Relaxed structures: Pnma CoB(210) on Fd-3m C(100)

2 cells of CoB(210) on 10 of C(100), with [001] along [01-2]; the film is strained by +2.5% and +0.2% in the plane and −0.8% along its normal. The learned potential PET-MAD placed the film on the substrate, for up to three pairs of terminations. DFT then relaxed up to 6 Å on each side of the interface, with the rest of the substrate held and the rest of the film rigid, and the same atoms of each slab alone.

The strained slab of Pnma CoB(210) alone (48 B and 48 Co atoms), relaxed in r2SCAN+rVV10:
96
Lattice="2.5165 7.5494 0 -7.5494 2.5165 0 0 0 24" pbc="T T F"
B -1.987 4.356 6.898
B -6.052 4.744 6.898
B -0.729 8.131 6.898
B -4.794 8.519 6.898
Co -0.466 2.896 7.084
Co -3.959 4.999 7.084
Co 0.792 6.671 7.084
Co -2.701 8.774 7.084
B -1.577 1.127 7.363
Co -3.025 2.632 7.39
Co -7.106 2.971 7.39
B -5.044 3.307 7.364
B -0.319 4.901 7.363
Co -1.767 6.406 7.39
Co -5.848 6.746 7.39
B -3.786 7.082 7.364
B 0.214 3.678 8.749
B -3.884 3.966 8.749
B 1.472 7.453 8.749
B -2.626 7.74 8.749
Co -1.787 4.3 8.912
Co -5.859 4.669 8.913
Co -0.529 8.075 8.912
Co -4.601 8.444 8.913
Co -0.882 1.891 9.301
Co -4.947 2.279 9.3
Co 0.377 5.665 9.301
Co -3.688 6.053 9.3
B -2.87 2.584 9.444
B -6.953 2.917 9.445
B -1.612 6.359 9.444
B -5.694 6.692 9.445
B -1.66 3.227 10.687
B -5.113 5.451 10.687
B -0.402 7.001 10.687
B -3.854 9.226 10.688
Co 0.413 3.58 10.833
Co -3.667 3.925 10.832
Co 1.671 7.355 10.833
Co -2.408 7.7 10.832
Co -2.727 1.515 11.231
Co -6.192 3.685 11.233
Co -1.469 5.29 11.231
Co -4.934 7.46 11.233
B -0.652 1.858 11.388
B -4.747 2.168 11.389
B 0.606 5.633 11.388
B -3.489 5.943 11.389
B 0.561 2.495 12.613
B -2.894 4.701 12.612
B 1.819 6.27 12.613
B -1.635 8.476 12.612
Co -1.448 3.184 12.768
Co -4.913 5.353 12.77
Co -0.19 6.959 12.768
Co -3.655 9.128 12.77
Co -0.535 0.774 13.182
Co -4 2.961 13.182
Co 0.723 4.549 13.182
Co -2.741 6.736 13.182
B -2.543 1.424 13.315
B -5.997 3.647 13.315
B -1.284 5.199 13.315
B -4.739 7.421 13.315
B -0.729 3.976 14.57
B -4.818 4.289 14.571
B 0.529 7.751 14.57
B -3.56 8.063 14.571
Co 0.75 2.461 14.672
Co -2.726 4.614 14.672
Co 2.009 6.236 14.672
Co -1.468 8.389 14.672
Co -1.832 2.236 15.085
Co -5.917 2.57 15.086
Co -0.574 6.011 15.085
Co -4.659 6.345 15.086
B -0.359 0.678 15.254
B -3.801 2.931 15.255
B 0.899 4.453 15.254
B -2.543 6.706 15.255
Co -0.594 3.915 16.597
Co -4.674 4.259 16.598
Co 0.664 7.689 16.597
Co -3.416 8.034 16.598
B -2.66 3.582 16.663
B -6.127 5.763 16.664
B -1.401 7.356 16.663
B -4.869 9.538 16.664
Co 0.297 1.487 16.9
Co -3.761 1.89 16.901
Co 1.556 5.261 16.9
Co -2.503 5.665 16.901
B -1.653 2.138 17.121
B -5.713 2.536 17.12
B -0.395 5.913 17.121
B -4.454 6.311 17.12
